Relaxed structures from a DFT study of interstitial B at the I2 stacking fault on (0001) in Ti (P63/mmc)

They can include metastable forms and reference structures, such as a clean host or a free molecule. Learned potentials proposed many of the starting structures, and made any amorphous part.

A guest at one site (BTi120), relaxed in r2SCAN:
121
Lattice="8.8077 -5.0851 0 0 10.1703 0 -1.468 -0.8475 23.2781" pbc="T T T"
Ti 5.872 -3.391 2.267
Ti 1.469 -0.849 2.273
Ti 4.403 -0.848 2.273
Ti 7.339 -0.848 2.272
Ti 0 1.695 2.273
Ti 2.935 1.694 2.265
Ti 5.872 1.695 2.273
Ti 1.467 4.236 2.273
Ti 4.404 4.237 2.273
Ti 7.34 4.237 2.271
Ti 0 6.779 2.267
Ti 2.936 6.779 2.272
Ti 4.406 -2.55 4.577
Ti 7.332 -2.542 4.577
Ti -0.002 -0.002 4.582
Ti 2.935 -0.008 4.581
Ti 5.873 -0.002 4.582
Ti 1.461 2.545 4.581
Ti 4.409 2.545 4.581
Ti 7.346 2.543 4.577
Ti -0.005 5.09 4.577
Ti 2.936 5.086 4.582
Ti 5.876 5.09 4.577
Ti 1.465 7.62 4.577
Ti 5.871 -3.392 6.911
Ti 1.443 -0.857 6.904
Ti 4.426 -0.857 6.903
Ti 7.362 -0.863 6.915
Ti -0.02 1.678 6.904
Ti 2.934 1.693 6.862
Ti 5.891 1.678 6.903
Ti 7.315 4.223 6.914
Ti 1.471 4.261 6.903
Ti 4.399 4.262 6.903
Ti -0.001 6.779 6.911
Ti 2.935 6.806 6.915
Ti 2.934 -0.091 9.172
Ti -0.044 -0.026 9.237
Ti 5.913 -0.026 9.236
Ti 1.389 2.586 9.172
Ti 4.481 2.586 9.17
Ti 2.935 5.133 9.236
Ti 4.394 -2.546 9.26
Ti 7.341 -2.534 9.261
Ti 7.336 2.55 9.26
Ti -0.007 5.077 9.26
Ti 5.877 5.077 9.26
Ti 1.476 7.624 9.261
B 2.936 1.694 10.437
Ti 7.343 -4.246 11.615
Ti 2.937 -1.744 11.638
Ti 5.879 -1.688 11.615
Ti 7.339 0.838 11.614
Ti -0.041 3.414 11.638
Ti 5.915 3.415 11.638
Ti 1.478 5.935 11.615
Ti 4.396 5.935 11.614
Ti -0.005 8.482 11.615
Ti 1.391 0.802 11.705
Ti 4.483 0.803 11.703
Ti 2.937 3.48 11.703
Ti 5.873 -3.39 13.964
Ti 1.473 -0.874 13.972
Ti 4.4 -0.872 13.971
Ti 7.317 -0.834 13.96
Ti -0.02 1.711 13.972
Ti 2.938 1.696 14.013
Ti 5.892 1.711 13.971
Ti 1.446 4.246 13.971
Ti 4.428 4.246 13.971
Ti 7.364 4.251 13.96
Ti 0.001 6.78 13.964
Ti 2.937 6.753 13.96
Ti 7.333 -4.239 16.298
Ti 2.936 -1.697 16.293
Ti 5.877 -1.701 16.298
Ti 1.463 0.844 16.294
Ti 4.41 0.844 16.294
Ti 7.347 0.846 16.297
Ti -0.001 3.39 16.293
Ti 2.936 3.397 16.294
Ti 5.873 3.39 16.293
Ti 1.466 5.939 16.298
Ti 4.407 5.939 16.297
Ti -0.004 8.469 16.298
Ti 5.872 -3.391 18.607
Ti 1.468 -0.848 18.601
Ti 4.405 -0.847 18.602
Ti 7.34 -0.849 18.602
Ti 0 1.694 18.601
Ti 2.937 1.695 18.61
Ti 5.872 1.694 18.601
Ti 1.469 4.237 18.602
Ti 4.403 4.237 18.601
Ti 7.34 4.237 18.604
Ti 0 6.779 18.607
Ti 2.936 6.78 18.602
Ti 7.34 -4.239 20.922
Ti 2.936 -1.695 20.919
Ti 5.872 -1.695 20.922
Ti 1.468 0.847 20.92
Ti 4.404 0.846 20.922
Ti 7.339 0.846 20.921
Ti 0.001 3.389 20.919
Ti 2.936 3.39 20.922
Ti 5.871 3.389 20.919
Ti 1.469 5.931 20.922
Ti 4.403 5.932 20.921
Ti 0 8.475 20.922
Ti 5.872 -3.39 23.232
Ti 1.468 -0.849 23.231
Ti 4.403 -0.848 23.234
Ti 7.34 -0.849 23.231
Ti 0 1.695 23.231
Ti 2.936 1.695 23.233
Ti 5.872 1.695 23.231
Ti 1.468 4.236 23.234
Ti 4.404 4.236 23.231
Ti 7.34 4.237 23.234
Ti 0.001 6.779 23.232
Ti 2.935 6.78 23.231

A guest at one site (BTi120), relaxed in r2SCAN:
121
Lattice="8.8077 -5.0851 0 0 10.1703 0 -1.468 -0.8475 23.2781" pbc="T T T"
Ti 5.87 -3.39 2.265
Ti 4.404 -0.852 2.263
Ti 7.336 -0.85 2.264
Ti 1.468 -0.849 2.266
Ti -0.002 1.699 2.264
Ti 2.933 1.696 2.264
Ti 5.864 1.69 2.265
Ti 1.468 4.234 2.265
Ti 4.4 4.234 2.264
Ti 7.335 4.237 2.265
Ti -0.002 6.775 2.265
Ti 2.939 6.775 2.264
Ti 4.402 -2.534 4.58
Ti 7.328 -2.548 4.579
Ti -0.004 0.01 4.578
Ti 2.965 0.015 4.573
Ti 5.877 -0.011 4.579
Ti 1.475 2.536 4.58
Ti 7.328 2.535 4.578
Ti 4.398 2.551 4.579
Ti -0.004 5.048 4.575
Ti 2.926 5.076 4.579
Ti 5.839 5.099 4.575
Ti 1.475 7.618 4.579
Ti 1.5 -0.83 6.845
Ti 7.302 4.254 6.848
Ti -0.003 6.737 6.848
Ti 5.872 -3.39 6.919
Ti 4.401 -0.855 6.919
Ti 7.332 -0.849 6.919
Ti -0.003 1.727 6.898
Ti 2.93 1.695 6.919
Ti 5.839 1.675 6.897
Ti 1.469 4.236 6.919
Ti 4.4 4.23 6.919
Ti 2.963 6.76 6.898
B -0.001 8.473 8.177
Ti 4.412 -2.563 9.274
Ti 7.348 -2.529 9.274
Ti 2.963 0.014 9.301
Ti 5.85 -0.002 9.274
Ti -0.002 0.131 9.347
Ti 4.393 2.522 9.274
Ti 7.223 2.474 9.345
Ti 1.456 2.557 9.274
Ti -0.002 5.048 9.301
Ti 2.954 5.083 9.274
Ti 5.84 5.1 9.301
Ti 1.582 7.558 9.347
Ti 7.324 -4.239 11.642
Ti 2.943 -1.684 11.641
Ti 5.872 -1.696 11.637
Ti 1.482 0.847 11.641
Ti 7.345 0.833 11.642
Ti 4.424 0.858 11.623
Ti 0 3.364 11.623
Ti 2.936 3.388 11.637
Ti 5.863 3.4 11.642
Ti 1.46 5.918 11.642
Ti 4.382 5.943 11.623
Ti 0 8.474 11.674
Ti 5.859 -3.391 13.971
Ti 7.347 -0.86 13.971
Ti 1.467 -0.849 13.971
Ti 4.41 -0.838 13.97
Ti -0.001 1.694 13.972
Ti 2.948 1.694 13.97
Ti 5.87 1.693 13.972
Ti 1.461 4.225 13.971
Ti 4.398 4.248 13.971
Ti 7.341 4.235 13.971
Ti -0.001 6.78 13.971
Ti 2.935 6.779 13.972
Ti 7.338 -4.238 16.292
Ti 2.938 -1.696 16.291
Ti 5.872 -1.696 16.293
Ti 1.468 0.848 16.291
Ti 4.404 0.847 16.297
Ti 7.338 0.845 16.291
Ti -0.001 3.388 16.297
Ti 2.936 3.389 16.293
Ti 5.87 3.389 16.291
Ti 1.468 5.93 16.292
Ti 4.402 5.932 16.297
Ti 0 8.474 16.312
Ti 5.873 -3.39 18.602
Ti 4.403 -0.852 18.602
Ti 1.471 -0.847 18.602
Ti 7.336 -0.847 18.603
Ti -0.002 1.69 18.601
Ti 2.932 1.696 18.603
Ti 5.874 1.696 18.602
Ti 1.47 4.237 18.602
Ti 4.403 4.233 18.603
Ti 7.335 4.238 18.603
Ti -0.001 6.775 18.602
Ti 2.931 6.78 18.601
Ti 7.338 -4.24 20.919
Ti 2.935 -1.697 20.919
Ti 5.871 -1.697 20.92
Ti 1.467 0.846 20.919
Ti 4.404 0.847 20.915
Ti 7.338 0.846 20.92
Ti -0.002 3.388 20.916
Ti 2.935 3.389 20.92
Ti 5.871 3.388 20.92
Ti 1.466 5.932 20.919
Ti 4.402 5.931 20.916
Ti -0.002 8.473 20.919
Ti 5.869 -3.393 23.227
Ti 1.465 -0.85 23.231
Ti 4.402 -0.847 23.227
Ti 7.34 -0.85 23.23
Ti -0.002 1.695 23.227
Ti 2.936 1.692 23.227
Ti 5.869 1.693 23.234
Ti 1.465 4.235 23.227
Ti 4.403 4.238 23.23
Ti 7.34 4.234 23.235
Ti -0.002 6.78 23.235
Ti 2.935 6.777 23.227

A guest at one site (BTi120), relaxed in r2SCAN:
121
Lattice="8.8077 -5.0851 0 0 10.1703 0 -1.468 -0.8475 23.2781" pbc="T T T"
Ti 1.471 -0.869 2.242
Ti 4.446 -0.875 2.249
Ti -0.013 1.7 2.242
Ti 2.951 1.699 2.242
Ti 7.299 4.209 2.248
Ti 1.47 4.28 2.249
Ti 5.876 -3.41 2.269
Ti 7.355 -0.846 2.269
Ti 5.871 1.675 2.269
Ti 4.391 4.24 2.269
Ti -0.01 6.786 2.269
Ti 2.948 6.785 2.268
Ti -0.039 -0.028 4.479
Ti 2.976 -0.027 4.481
Ti 1.468 2.583 4.481
Ti 4.416 -2.552 4.589
Ti 7.334 -2.543 4.568
Ti 5.884 -0.012 4.589
Ti 4.41 2.542 4.567
Ti 7.328 2.533 4.589
Ti 0.003 5.093 4.589
Ti 2.935 5.093 4.589
Ti 5.862 5.073 4.589
Ti 1.469 7.616 4.568
B 1.466 0.842 5.764
Ti 5.866 -3.383 6.945
Ti 7.327 -0.853 6.945
Ti 5.877 1.702 6.946
Ti 4.417 4.232 6.946
Ti 0.006 6.765 6.945
Ti 2.929 6.764 6.945
Ti 1.469 -0.899 7.04
Ti 4.408 -0.855 6.961
Ti -0.041 1.715 7.04
Ti 2.975 1.714 7.039
Ti 1.468 4.238 6.961
Ti 7.336 4.231 6.961
Ti 4.39 -2.544 9.279
Ti 7.309 -2.53 9.311
Ti -0.008 -0.009 9.308
Ti 2.943 -0.008 9.308
Ti 5.862 0.006 9.278
Ti 1.468 2.547 9.308
Ti 7.352 2.541 9.279
Ti 4.433 2.555 9.311
Ti -0.005 5.068 9.279
Ti 2.94 5.068 9.279
Ti 5.881 5.091 9.279
Ti 1.467 7.589 9.311
Ti 7.335 -4.235 11.645
Ti 2.935 -1.707 11.645
Ti 5.86 -1.69 11.638
Ti 7.342 0.844 11.622
Ti 4.413 0.85 11.645
Ti -0.007 3.39 11.645
Ti 2.946 3.391 11.645
Ti 5.886 3.395 11.638
Ti 1.47 5.914 11.638
Ti 4.405 5.93 11.622
Ti 0.003 8.464 11.645
Ti 1.469 0.844 11.665
Ti 5.869 -3.393 13.964
Ti 1.469 -0.857 13.973
Ti 4.4 -0.847 13.969
Ti 7.339 -0.846 13.963
Ti -0.005 1.696 13.973
Ti 2.944 1.696 13.972
Ti 5.878 1.691 13.963
Ti 1.469 4.229 13.969
Ti 4.407 4.239 13.963
Ti 7.346 4.238 13.97
Ti -0.001 6.774 13.964
Ti 2.94 6.773 13.963
Ti 7.34 -4.24 16.292
Ti 2.938 -1.699 16.292
Ti 5.874 -1.698 16.286
Ti 1.47 0.845 16.291
Ti 4.407 0.844 16.292
Ti 7.341 0.845 16.288
Ti 0.001 3.388 16.292
Ti 2.938 3.389 16.292
Ti 5.872 3.387 16.286
Ti 1.469 5.93 16.286
Ti 4.406 5.93 16.288
Ti 0.001 8.471 16.292
Ti 5.873 -3.392 18.595
Ti 4.407 -0.852 18.595
Ti 7.34 -0.851 18.594
Ti 1.469 -0.849 18.595
Ti 0.002 1.69 18.595
Ti 2.936 1.691 18.596
Ti 5.873 1.694 18.594
Ti 1.469 4.236 18.595
Ti 4.408 4.234 18.594
Ti 7.34 4.234 18.595
Ti 0.003 6.776 18.595
Ti 2.936 6.776 18.594
Ti 7.341 -4.242 20.913
Ti 2.939 -1.7 20.909
Ti 5.874 -1.698 20.91
Ti 1.47 0.844 20.915
Ti 4.405 0.844 20.909
Ti 7.341 0.844 20.908
Ti 0.001 3.388 20.909
Ti 2.937 3.387 20.909
Ti 5.873 3.386 20.91
Ti 1.47 5.929 20.91
Ti 4.405 5.929 20.908
Ti 0.001 8.472 20.913
Ti 5.863 -3.389 23.216
Ti 1.475 -0.855 23.211
Ti 4.408 -0.849 23.216
Ti 7.339 -0.849 23.216
Ti 0.001 1.698 23.211
Ti 2.948 1.698 23.216
Ti 5.874 1.686 23.216
Ti 1.473 4.234 23.216
Ti 4.402 4.237 23.216
Ti 7.337 4.231 23.212
Ti 0.001 6.765 23.215
Ti 2.937 6.772 23.216

A guest at one site (BTi120), relaxed in r2SCAN:
121
Lattice="8.8077 -5.0851 0 0 10.1703 0 -1.468 -0.8475 23.2781" pbc="T T T"
Ti 2.95 -0.008 -0.001
Ti 1.468 2.559 -0.001
Ti 8.794 5.077 -0.002
Ti 5.868 -3.393 2.305
Ti 1.468 -0.853 2.309
Ti 4.414 -0.854 2.306
Ti 7.34 -0.843 2.305
Ti -0.005 1.698 2.309
Ti 2.942 1.698 2.31
Ti 5.875 1.693 2.305
Ti 1.468 4.25 2.306
Ti 4.403 4.241 2.305
Ti 7.33 4.232 2.306
Ti -0.004 6.779 2.305
Ti 2.94 6.779 2.305
Ti 4.403 -2.543 4.61
Ti 7.338 -2.543 4.608
Ti -0.001 0 4.604
Ti 2.935 0 4.604
Ti 5.871 0 4.609
Ti 1.467 2.542 4.604
Ti 4.404 2.543 4.609
Ti 7.339 2.542 4.609
Ti -0.001 5.085 4.61
Ti 2.936 5.085 4.609
Ti 5.871 5.085 4.609
Ti 1.467 7.627 4.608
Ti 5.871 -3.39 6.932
Ti 1.467 -0.847 6.932
Ti 4.401 -0.846 6.931
Ti 7.338 -0.849 6.932
Ti 0 1.694 6.932
Ti 2.934 1.694 6.931
Ti 5.872 1.695 6.931
Ti 1.468 4.235 6.931
Ti 4.404 4.238 6.931
Ti 7.34 4.238 6.931
Ti 0 6.78 6.932
Ti 2.934 6.78 6.932
Ti 4.404 -2.543 9.259
Ti 7.339 -2.543 9.261
Ti -0.001 0 9.262
Ti 2.935 0 9.26
Ti 5.871 -0.001 9.259
Ti 1.467 2.542 9.26
Ti 4.402 2.542 9.259
Ti 7.338 2.542 9.26
Ti 0 5.085 9.259
Ti 2.935 5.085 9.259
Ti 5.871 5.084 9.26
Ti 1.468 7.628 9.261
Ti 7.341 -4.238 11.606
Ti 2.936 -1.695 11.6
Ti 5.872 -1.695 11.601
Ti 1.469 0.848 11.606
Ti 4.405 0.849 11.6
Ti 7.341 0.848 11.6
Ti 0.001 3.39 11.6
Ti 2.937 3.39 11.6
Ti 5.873 3.391 11.6
Ti 1.468 5.933 11.601
Ti 4.405 5.934 11.6
Ti 0 8.477 11.606
Ti 5.862 -3.384 13.927
Ti 1.474 -0.85 13.922
Ti 4.407 -0.844 13.927
Ti 7.337 -0.846 13.928
Ti 0 1.702 13.922
Ti 2.948 1.702 13.927
Ti 5.874 1.692 13.928
Ti 1.473 4.239 13.927
Ti 4.402 4.241 13.928
Ti 7.335 4.235 13.923
Ti 0.001 6.768 13.927
Ti 2.936 6.777 13.928
Ti 7.327 -4.229 16.242
Ti 2.976 -1.717 16.246
Ti 1.482 0.856 16.242
Ti 0.001 3.436 16.246
Ti 5.833 3.368 16.246
Ti 0.001 8.46 16.242
Ti 5.886 -1.69 16.267
Ti 4.402 0.833 16.267
Ti 7.329 0.858 16.267
Ti 2.923 3.396 16.267
Ti 1.48 5.943 16.267
Ti 4.408 5.918 16.267
Ti 1.507 -0.87 18.48
Ti 0 1.74 18.48
Ti 7.302 4.216 18.478
Ti 5.868 -3.387 18.566
Ti 4.414 -0.857 18.587
Ti 7.344 -0.835 18.587
Ti 2.941 1.698 18.566
Ti 5.859 1.692 18.586
Ti 4.395 4.229 18.586
Ti 1.465 4.251 18.587
Ti 0 6.775 18.566
Ti 2.949 6.777 18.587
B -0.001 0 19.759
Ti 5.86 -1.691 20.929
Ti 7.343 0.835 20.929
Ti 4.414 0.857 20.929
Ti 2.949 3.394 20.929
Ti 5.868 3.388 20.95
Ti 1.465 5.92 20.929
Ti 4.395 5.942 20.929
Ti 7.302 -4.214 21.037
Ti 2.94 -1.697 20.951
Ti 1.506 0.87 21.037
Ti 0 3.395 20.951
Ti 0.001 8.431 21.037
Ti 5.831 -3.367 23.272
Ti 7.328 -0.857 23.252
Ti 4.401 -0.832 23.253
Ti 2.977 1.719 23.271
Ti 5.886 1.691 23.253
Ti 1.48 4.228 23.253
Ti 4.407 4.252 23.253
Ti 0 6.733 23.272
Ti 2.922 6.775 23.252

A guest at one site (BTi120), relaxed in r2SCAN:
121
Lattice="8.8077 -5.0851 0 0 10.1703 0 -1.468 -0.8475 23.2781" pbc="T T T"
Ti 4.362 2.518 0.074
Ti 7.374 2.517 0.074
Ti 5.866 5.127 0.074
Ti 5.867 -3.348 2.315
Ti 1.46 -0.866 2.295
Ti 4.388 -0.841 2.296
Ti 7.346 -0.842 2.296
Ti -0.018 1.696 2.295
Ti 2.891 1.669 2.315
Ti 5.868 1.675 2.32
Ti 1.466 4.219 2.296
Ti 4.385 4.242 2.32
Ti 7.347 4.242 2.319
Ti 0.035 6.754 2.315
Ti 2.945 6.781 2.296
Ti 4.396 -2.544 4.616
Ti 7.339 -2.545 4.617
Ti 0.005 0.002 4.618
Ti 2.931 -0.008 4.616
Ti 5.867 -0.015 4.618
Ti 1.46 2.541 4.617
Ti 4.395 2.536 4.622
Ti 7.341 2.536 4.622
Ti -0.005 5.078 4.617
Ti 2.922 5.087 4.618
Ti 5.867 5.088 4.622
Ti 1.467 7.626 4.617
Ti 5.867 -3.392 6.937
Ti 1.463 -0.851 6.937
Ti 4.398 -0.851 6.938
Ti 7.336 -0.851 6.937
Ti -0.005 1.691 6.937
Ti 2.931 1.691 6.937
Ti 5.867 1.692 6.933
Ti 1.463 4.235 6.938
Ti 4.399 4.234 6.933
Ti 7.335 4.234 6.933
Ti -0.004 6.776 6.937
Ti 2.932 6.777 6.937
Ti 4.4 -2.546 9.267
Ti 7.335 -2.546 9.266
Ti -0.005 -0.003 9.266
Ti 2.931 -0.003 9.267
Ti 5.867 -0.003 9.266
Ti 1.464 2.54 9.266
Ti 4.401 2.54 9.268
Ti 7.334 2.541 9.268
Ti -0.005 5.083 9.267
Ti 2.931 5.082 9.267
Ti 5.867 5.081 9.268
Ti 1.464 7.624 9.266
Ti 7.336 -4.24 11.608
Ti 2.933 -1.697 11.608
Ti 5.868 -1.696 11.608
Ti 1.465 0.846 11.609
Ti 4.4 0.847 11.606
Ti 7.336 0.846 11.607
Ti -0.003 3.389 11.607
Ti 2.934 3.387 11.606
Ti 5.868 3.388 11.606
Ti 1.465 5.93 11.608
Ti 4.401 5.931 11.607
Ti -0.003 8.473 11.607
Ti 5.868 -3.393 13.937
Ti 1.464 -0.85 13.937
Ti 4.4 -0.849 13.937
Ti 7.337 -0.849 13.937
Ti -0.004 1.695 13.937
Ti 2.935 1.694 13.941
Ti 5.867 1.692 13.941
Ti 1.463 4.235 13.937
Ti 4.4 4.237 13.941
Ti 7.339 4.236 13.937
Ti -0.004 6.78 13.936
Ti 2.933 6.779 13.937
Ti 7.335 -4.236 16.257
Ti 2.928 -1.699 16.258
Ti 5.871 -1.699 16.257
Ti 1.454 0.84 16.256
Ti 4.4 0.839 16.253
Ti 7.346 0.841 16.256
Ti -0.007 3.386 16.258
Ti 2.927 3.391 16.252
Ti 5.872 3.391 16.251
Ti 1.464 5.934 16.257
Ti 4.4 5.942 16.257
Ti 0 8.471 16.258
Ti 5.879 -3.402 18.579
Ti 1.478 -0.854 18.579
Ti 4.4 -0.897 18.56
Ti 7.321 -0.855 18.578
Ti -0.001 1.706 18.579
Ti 2.917 1.684 18.554
Ti 5.882 1.685 18.554
Ti 4.4 4.249 18.555
Ti 1.424 4.258 18.559
Ti 7.374 4.258 18.559
Ti -0.007 6.792 18.579
Ti 2.92 6.768 18.578
Ti 4.4 0.801 20.8
Ti 2.893 3.411 20.8
Ti 5.906 3.41 20.799
Ti 7.348 -4.238 20.908
Ti 2.934 -1.711 20.908
Ti 5.865 -1.711 20.909
Ti 1.46 0.843 20.887
Ti 7.339 0.843 20.886
Ti -0.014 3.396 20.908
Ti 1.451 5.933 20.909
Ti 4.399 5.934 20.886
Ti 0.005 8.482 20.908
B 4.4 2.54 22.076
Ti 2.935 -3.381 23.244
Ti 5.864 -3.381 23.244
Ti 1.45 -0.854 23.244
Ti -0.014 1.683 23.244
Ti -1.46 4.231 23.244
Ti 0.005 6.768 23.244
Ti 4.4 -0.855 23.266
Ti 1.46 4.236 23.266
Ti 7.339 4.236 23.266
